Relaxed structures from a DFT study of NbBr4 adsorbed on Si-terminated NbSi2(10-12)

They can include metastable forms and reference structures, such as a clean host or a free molecule. Learned potentials proposed many of the starting structures, and made any amorphous part.

A slab (Br4Nb28Si60), relaxed in rev-vdW-DF2 with the first 45 atoms held:
92
Lattice="14.3393 0 0 -4.658 10.7008 0 0 0 25" pbc="T T F"
Si 10.837 1.617 6
Si 6.56 2.243 6.037
Si -0.275 5.184 6
Si 9.787 5.81 6.037
Si 2.952 8.751 6
Si -1.325 9.377 6.037
Si 13.782 0.504 6.487
Si 2.67 4.071 6.487
Si 5.897 7.638 6.487
Nb 8.364 0.541 6.881
Si 4.105 1.081 6.863
Nb 11.592 4.108 6.881
Si 7.332 4.648 6.863
Nb 0.479 7.674 6.881
Si 10.559 8.215 6.863
Nb 0.284 2.986 7.313
Nb 3.511 6.553 7.313
Nb 6.738 10.12 7.313
Nb 1.702 0.082 7.744
Nb 4.929 3.648 7.744
Nb 8.156 7.215 7.744
Si 9.119 3.031 7.763
Si -1.993 6.598 7.763
Si 1.234 10.165 7.763
Si 12.238 1.901 8.138
Si 1.126 5.468 8.138
Si 4.353 9.035 8.138
Si 6.803 2.023 8.588
Si 2.526 2.649 8.626
Si 10.03 5.59 8.588
Si 5.753 6.216 8.626
Si -1.082 9.157 8.588
Si 8.981 9.783 8.626
Si 9.748 0.911 9.076
Si -1.364 4.478 9.076
Si 1.863 8.045 9.076
Nb 4.331 0.947 9.47
Si 0.071 1.487 9.451
Nb 7.558 4.514 9.47
Si 3.298 5.054 9.451
Nb 10.785 8.081 9.47
Si 6.525 8.621 9.451
Nb 10.589 3.393 9.901
Nb -0.523 6.96 9.901
Nb 2.704 10.526 9.901
Nb 12.006 0.492 10.309
Si 5.091 3.43 10.325
Nb 0.898 4.063 10.304
Si 8.332 6.993 10.347
Nb 4.11 7.633 10.306
Si -2.779 10.555 10.35
Si 8.225 2.303 10.705
Si 11.449 5.864 10.712
Si 0.335 9.43 10.73
Si 2.69 2.402 11.249
Si 12.821 3.082 11.174
Si 5.941 5.984 11.208
Si 1.716 6.649 11.159
Si 9.156 9.52 11.228
Si 4.947 10.207 11.179
Si 5.747 1.307 11.668
Si 8.937 4.913 11.725
Si -2.163 8.434 11.744
Nb 0.282 1.423 11.991
Nb 3.529 4.963 12.011
Nb 6.746 8.508 12.031
Si 10.45 1.875 12.188
Si -0.627 5.461 12.173
Si 2.581 9.012 12.207
Nb 6.611 3.771 12.404
Nb 3.37 0.2 12.498
Nb 9.812 7.339 12.527
Nb 11.191 4.402 12.833
Nb 7.979 0.882 12.871
Si 4.382 7.369 12.941
Si 12.26 0.191 12.951
Si 1.126 3.751 12.964
Nb 0.093 8.041 12.962
Si 4.288 2.729 13.068
Si 7.33 6.214 13.189
Si -3.809 10.004 13.185
Si 1.711 6.079 13.517
Si 12.739 2.522 13.569
Si 8.941 3.274 13.6
Si -2.164 6.602 13.639
Si 4.925 9.725 13.584
Si 1.105 10.465 13.576
Nb -2.511 8.758 14.912
Br 2.985 0.615 15.165
Br 9.421 7.688 15.204
Br 0.066 8.395 15.634
Br -2.819 8.961 17.419

A slab (Br4Nb28Si60), relaxed in rev-vdW-DF2 with the first 45 atoms held:
92
Lattice="14.3393 0 0 -4.658 10.7008 0 0 0 25" pbc="T T F"
Si 10.837 1.617 6
Si 6.56 2.243 6.037
Si -0.275 5.184 6
Si 9.787 5.81 6.037
Si 2.952 8.751 6
Si -1.325 9.377 6.037
Si 13.782 0.504 6.487
Si 2.67 4.071 6.487
Si 5.897 7.638 6.487
Nb 8.364 0.541 6.881
Si 4.105 1.081 6.863
Nb 11.592 4.108 6.881
Si 7.332 4.648 6.863
Nb 0.479 7.674 6.881
Si 10.559 8.215 6.863
Nb 0.284 2.986 7.313
Nb 3.511 6.553 7.313
Nb 6.738 10.12 7.313
Nb 1.702 0.082 7.744
Nb 4.929 3.648 7.744
Nb 8.156 7.215 7.744
Si 9.119 3.031 7.763
Si -1.993 6.598 7.763
Si 1.234 10.165 7.763
Si 12.238 1.901 8.138
Si 1.126 5.468 8.138
Si 4.353 9.035 8.138
Si 6.803 2.023 8.588
Si 2.526 2.649 8.626
Si 10.03 5.59 8.588
Si 5.753 6.216 8.626
Si -1.082 9.157 8.588
Si 8.981 9.783 8.626
Si 9.748 0.911 9.076
Si -1.364 4.478 9.076
Si 1.863 8.045 9.076
Nb 4.331 0.947 9.47
Si 0.071 1.487 9.451
Nb 7.558 4.514 9.47
Si 3.298 5.054 9.451
Nb 10.785 8.081 9.47
Si 6.525 8.621 9.451
Nb 10.589 3.393 9.901
Nb -0.523 6.96 9.901
Nb 2.704 10.526 9.901
Nb 12.007 0.489 10.302
Si 5.074 3.422 10.31
Nb 0.888 4.06 10.32
Si 8.328 7.003 10.307
Nb 4.123 7.653 10.336
Si -2.798 10.559 10.31
Si 11.453 5.878 10.744
Si 0.339 9.437 10.714
Si 8.21 2.296 10.752
Si 2.734 2.442 11.247
Si 12.842 3.058 11.164
Si 5.941 6.012 11.239
Si 1.727 6.631 11.176
Si 9.193 9.569 11.232
Si 4.955 10.202 11.16
Si 5.731 1.334 11.714
Si 8.986 4.918 11.681
Si -2.18 8.469 11.7
Nb 0.319 1.375 12.03
Si 10.419 1.844 12.037
Nb 6.793 8.534 12.023
Nb 3.541 4.95 12.056
Si -0.656 5.468 12.227
Si 2.588 9.014 12.236
Nb 3.36 0.213 12.392
Nb 6.572 3.801 12.39
Nb 9.81 7.355 12.399
Si 1.148 3.841 12.95
Nb 11.23 4.4 12.922
Nb 0.067 8.014 12.87
Si 12.24 0.37 12.953
Nb 8.02 0.858 12.98
Si 4.416 7.418 12.964
Si 4.194 2.636 13.213
Si 7.408 6.226 13.18
Si -3.717 9.778 13.204
Si 8.759 3.325 13.549
Si 0.99 10.39 13.546
Si 1.758 6.254 13.588
Si -2.193 6.884 13.591
Si 13.113 2.715 13.69
Si 5.209 9.805 13.651
Nb 10.561 1.858 14.568
Br 10.598 4.409 15.617
Br 8.094 1.308 15.702
Br 6.101 9.934 15.879
Br 13.128 2.048 16.003

A slab (Br4Nb28Si60), relaxed in rev-vdW-DF2 with the first 45 atoms held:
92
Lattice="14.3393 0 0 -4.658 10.7008 0 0 0 25" pbc="T T F"
Si 10.837 1.617 6
Si 6.56 2.243 6.037
Si -0.275 5.184 6
Si 9.787 5.81 6.037
Si 2.952 8.751 6
Si -1.325 9.377 6.037
Si 13.782 0.504 6.487
Si 2.67 4.071 6.487
Si 5.897 7.638 6.487
Nb 8.364 0.541 6.881
Si 4.105 1.081 6.863
Nb 11.592 4.108 6.881
Si 7.332 4.648 6.863
Nb 0.479 7.674 6.881
Si 10.559 8.215 6.863
Nb 0.284 2.986 7.313
Nb 3.511 6.553 7.313
Nb 6.738 10.12 7.313
Nb 1.702 0.082 7.744
Nb 4.929 3.648 7.744
Nb 8.156 7.215 7.744
Si 9.119 3.031 7.763
Si -1.993 6.598 7.763
Si 1.234 10.165 7.763
Si 12.238 1.901 8.138
Si 1.126 5.468 8.138
Si 4.353 9.035 8.138
Si 6.803 2.023 8.588
Si 2.526 2.649 8.626
Si 10.03 5.59 8.588
Si 5.753 6.216 8.626
Si -1.082 9.157 8.588
Si 8.981 9.783 8.626
Si 9.748 0.911 9.076
Si -1.364 4.478 9.076
Si 1.863 8.045 9.076
Nb 4.331 0.947 9.47
Si 0.071 1.487 9.451
Nb 7.558 4.514 9.47
Si 3.298 5.054 9.451
Nb 10.785 8.081 9.47
Si 6.525 8.621 9.451
Nb 10.589 3.393 9.901
Nb -0.523 6.96 9.901
Nb 2.704 10.526 9.901
Nb 12.003 0.488 10.327
Si 5.069 3.415 10.319
Nb 0.882 4.057 10.314
Si 8.326 6.987 10.324
Si -2.807 10.553 10.311
Nb 4.128 7.644 10.405
Si 8.22 2.307 10.747
Si 11.444 5.873 10.729
Si 0.292 9.438 10.703
Si 6.043 5.975 11.111
Si 2.726 2.43 11.243
Si 12.841 3.07 11.155
Si 1.737 6.652 11.217
Si 9.197 9.556 11.219
Si 4.993 10.279 11.182
Si 5.718 1.335 11.724
Si 8.97 4.872 11.684
Si -2.185 8.48 11.684
Nb 0.321 1.358 12.008
Nb 6.798 8.503 12.026
Si 10.433 1.875 12.111
Nb 3.514 4.917 12.052
Si 2.411 9.037 12.124
Si -0.684 5.493 12.211
Nb 3.342 0.209 12.395
Nb 6.553 3.799 12.419
Nb 9.806 7.345 12.412
Nb 7.983 0.882 12.919
Si 1.08 3.829 12.941
Nb 11.199 4.456 12.927
Nb 0.046 8.024 12.892
Si 12.278 0.186 13.04
Si 4.178 2.615 13.218
Si 4.977 6.75 13.177
Si 4.524 9.071 13.179
Si -3.746 9.783 13.216
Si 7.456 6.205 13.261
Si 12.956 2.484 13.521
Si 1.648 6.146 13.607
Si -2.236 6.947 13.595
Si 0.972 10.434 13.597
Si 8.672 3.36 13.789
Nb 10.719 2.064 14.714
Br 4.421 10.697 15.263
Br 11.727 4.484 15.559
Br 8.601 3.333 16.235
Br 12.043 1.133 16.704
